Relaxed point defects in HfZr3Sn4O12 (P1)

Each is one defect in a periodic cell, named by the atoms that it adds and removes. Nearby atoms may have rearranged, and its site needn't be the most stable one. Unless it was free, the lattice is the bulk crystal's, which may come from another functional.

N in place of one O atom (Hf4NO47Sn16Zr12, atomic moments summing to 0.8 μB), loosely relaxed in HSE06:
80
Lattice="0 -10.5488 0.0083 -9.9201 -5.2744 0.0115 0.0071 -5.2664 -10.3499" pbc="T T T"
O -7.236 -14.608 -10.33
O -2.654 -11.97 -10.335
N -7.251 -9.319 -10.332
O -2.655 -6.697 -10.338
O -9.596 -19.193 -9.777
O -9.568 -13.922 -9.789
O -0.323 -11.257 -9.767
O -0.302 -5.999 -9.813
Sn -6.26 -18.423 -9.118
Sn -3.675 -15.723 -9.057
Sn -6.228 -13.08 -9.065
Sn -3.656 -10.435 -9.078
Hf -8.56 -15.671 -9.036
Zr -1.323 -13.036 -9.03
Hf -8.561 -10.384 -9.033
Zr -1.312 -7.756 -9.04
O -7.598 -17.098 -7.768
O -2.346 -14.455 -7.754
O -7.244 -14.405 -7.766
O -7.575 -11.82 -7.771
O -2.35 -9.178 -7.765
O -2.681 -11.745 -7.748
O -7.239 -9.123 -7.705
O -2.659 -6.478 -7.747
O -9.57 -15.117 -7.213
O -0.356 -12.483 -7.18
O -9.574 -9.838 -7.206
O -0.339 -7.205 -7.199
Sn -6.255 -15.953 -6.495
Zr -8.575 -13.337 -6.46
Sn -3.676 -13.285 -6.48
Sn -6.249 -10.651 -6.478
Zr -1.322 -10.69 -6.451
Sn -3.667 -8.008 -6.477
Zr -8.589 -8.058 -6.443
Zr -1.317 -5.414 -6.447
O -7.59 -17.186 -5.152
O -7.248 -14.618 -5.184
O -2.668 -11.974 -5.157
O -7.585 -11.908 -5.171
O -2.327 -9.276 -5.169
O -2.35 -4.009 -5.167
O -7.245 -9.347 -5.138
O -2.667 -6.695 -5.149
O -9.569 -13.915 -4.614
O -0.321 -11.265 -4.61
O -9.58 -8.649 -4.602
O -0.317 -5.991 -4.602
Hf -8.578 -15.649 -3.876
Sn -6.244 -13.064 -3.919
Zr -1.323 -13.029 -3.864
Hf -8.572 -10.388 -3.854
Sn -3.669 -10.436 -3.895
Sn -6.238 -7.798 -3.899
Zr -1.312 -7.757 -3.852
Sn -3.664 -5.166 -3.886
O -7.255 -14.377 -2.638
O -7.563 -11.798 -2.6
O -2.669 -11.749 -2.561
O -2.371 -9.161 -2.577
O -7.253 -9.1 -2.576
O -7.541 -6.494 -2.581
O -2.669 -6.464 -2.567
O -2.353 -3.893 -2.584
O -9.584 -15.114 -2.065
O -9.564 -9.85 -2.036
O -0.359 -7.208 -2.008
O -0.329 -1.928 -2.039
Zr -8.556 -13.341 -1.258
Zr -1.314 -10.686 -1.269
Sn -6.247 -10.648 -1.298
Zr -8.585 -8.059 -1.262
Sn -3.671 -7.991 -1.308
Zr -1.303 -5.427 -1.267
Sn -6.33 -5.318 -1.28
Sn -3.657 -2.738 -1.301
O -7.588 -11.863 0.002
O -2.372 -9.28 0.002
O -7.556 -6.679 0.006
O -2.342 -4.002 0

N in place of one O atom (Hf4NO47Sn16Zr12, charge -1), loosely relaxed in HSE06:
80
Lattice="0 -10.5488 0.0083 -9.9201 -5.2744 0.0115 0.0071 -5.2664 -10.3499" pbc="T T T"
O -7.231 -14.6 -10.332
O -2.674 -11.969 -10.331
O -7.584 -11.948 -10.335
O -2.663 -6.691 -10.337
O -9.608 -19.193 -9.773
O -9.571 -13.921 -9.774
O -0.343 -11.251 -9.752
O -0.303 -5.992 -9.804
Sn -6.258 -18.412 -9.131
Sn -3.674 -15.714 -9.065
Sn -6.244 -13.067 -9.077
Hf -8.538 -10.371 -9.058
Sn -3.659 -10.425 -9.069
Hf -8.571 -15.665 -9.047
Zr -1.326 -13.037 -9.036
Zr -1.311 -7.748 -9.048
O -7.627 -17.099 -7.773
O -2.344 -14.451 -7.754
O -7.244 -14.404 -7.776
O -7.569 -11.811 -7.769
O -2.331 -9.171 -7.761
O -2.681 -11.744 -7.736
O -7.229 -9.125 -7.7
O -2.666 -6.473 -7.747
O -9.565 -15.121 -7.205
O -0.362 -12.491 -7.167
O -9.566 -9.838 -7.2
O -0.337 -7.202 -7.197
Sn -6.261 -15.959 -6.515
Zr -8.575 -13.334 -6.463
Sn -3.665 -13.285 -6.476
Sn -6.25 -10.645 -6.47
Sn -3.657 -8.011 -6.478
Zr -1.315 -10.69 -6.446
Zr -8.586 -8.062 -6.444
Zr -1.31 -5.412 -6.45
O -7.579 -17.176 -5.165
O -7.241 -14.619 -5.199
O -7.594 -11.901 -5.174
O -2.326 -9.281 -5.168
O -2.651 -6.702 -5.155
O -2.319 -3.995 -5.178
O -2.672 -11.972 -5.15
O -7.239 -9.339 -5.126
O -9.565 -13.913 -4.619
O -0.318 -11.267 -4.602
O -9.562 -8.639 -4.584
O -0.317 -5.982 -4.591
Hf -8.562 -15.657 -3.869
Sn -6.248 -13.07 -3.918
Zr -1.318 -13.031 -3.858
Sn -3.663 -10.43 -3.888
Sn -6.255 -7.777 -3.869
Sn -3.665 -5.164 -3.897
Hf -8.569 -10.392 -3.846
Zr -1.302 -7.763 -3.844
O -7.248 -14.399 -2.651
O -7.567 -11.817 -2.6
O -2.668 -11.748 -2.565
O -2.352 -9.174 -2.583
O -7.243 -9.12 -2.566
O -7.613 -6.534 -2.592
O -2.681 -6.478 -2.571
O -2.337 -3.909 -2.591
O -9.583 -15.118 -2.068
O -9.561 -9.858 -2.026
O -0.358 -7.213 -1.998
O -0.359 -1.946 -2.008
Zr -8.532 -13.371 -1.251
Sn -6.256 -10.66 -1.291
Zr -1.312 -10.682 -1.266
Zr -8.583 -8.051 -1.267
Sn -3.684 -8.01 -1.306
Zr -1.311 -5.437 -1.273
Sn -6.244 -5.346 -1.265
Sn -3.659 -2.743 -1.312
O -7.621 -11.849 -0.009
O -2.353 -9.281 0.005
N -7.235 -4.055 0.005
O -2.334 -3.998 -0.002

N in place of one O atom (Hf4NO47Sn16Zr12, charge +1), relaxed in HSE06:
80
Lattice="0 -10.5488 0.0083 -9.9201 -5.2744 0.0115 0.0071 -5.2664 -10.3499" pbc="T T T"
O -2.438 -14.573 -10.338
O -2.656 -11.985 -10.338
N -7.266 -9.33 -10.336
O -2.384 -9.287 -10.344
O -2.656 -6.712 -10.336
O -9.637 -19.225 -9.814
O -9.586 -13.943 -9.809
O -0.308 -11.284 -9.796
O -0.298 -6.028 -9.83
Sn -6.285 -18.455 -9.127
Sn -3.691 -15.761 -9.055
Sn -6.228 -13.102 -9.068
Sn -3.677 -10.46 -9.084
Hf -8.563 -15.68 -9.039
Zr -1.338 -13.052 -9.029
Hf -8.571 -10.401 -9.038
Zr -1.313 -7.775 -9.035
O -7.551 -17.119 -7.781
O -2.386 -14.47 -7.757
O -7.247 -14.416 -7.769
O -7.56 -11.829 -7.768
O -2.689 -11.748 -7.755
O -2.392 -9.189 -7.764
O -2.66 -6.488 -7.751
O -7.248 -9.129 -7.713
O -9.58 -15.128 -7.235
O -0.354 -12.487 -7.203
O -9.587 -9.839 -7.228
O -0.341 -7.212 -7.212
Sn -6.241 -15.951 -6.488
Zr -8.577 -13.346 -6.458
Sn -3.693 -13.289 -6.473
Sn -6.25 -10.652 -6.479
Sn -3.683 -8.008 -6.48
Zr -1.332 -10.695 -6.449
Zr -8.595 -8.065 -6.44
Zr -1.323 -5.422 -6.444
O -7.582 -17.195 -5.151
O -7.248 -14.627 -5.185
O -2.673 -11.98 -5.159
O -7.568 -11.924 -5.164
O -2.358 -9.282 -5.169
O -2.68 -6.703 -5.157
O -2.37 -4.024 -5.155
O -7.252 -9.355 -5.142
O -9.581 -13.925 -4.633
O -0.322 -11.274 -4.624
O -9.595 -8.655 -4.622
O -0.317 -6.001 -4.618
Hf -8.581 -15.652 -3.873
Sn -6.245 -13.068 -3.91
Zr -1.33 -13.03 -3.863
Hf -8.581 -10.388 -3.856
Sn -3.683 -10.44 -3.888
Sn -6.233 -7.796 -3.899
Zr -1.316 -7.76 -3.857
Sn -3.685 -5.173 -3.885
O -7.27 -14.36 -2.634
O -7.544 -11.768 -2.586
O -2.679 -11.742 -2.551
O -7.262 -9.084 -2.58
O -2.403 -9.139 -2.564
O -7.504 -6.464 -2.566
O -2.672 -6.453 -2.573
O -2.413 -3.866 -2.572
O -9.601 -15.102 -2.082
O -9.591 -9.829 -2.06
O -0.324 -1.912 -2.055
O -0.352 -7.194 -2.03
Zr -8.569 -13.345 -1.259
Zr -1.318 -10.682 -1.264
Sn -6.241 -10.627 -1.305
Zr -8.586 -8.047 -1.261
Sn -3.692 -7.974 -1.313
Zr -1.306 -5.426 -1.269
Sn -6.296 -5.293 -1.278
Sn -3.675 -2.724 -1.293
O -7.534 -11.884 0.011
O -7.256 -9.352 0.012
O -7.519 -6.69 0.008
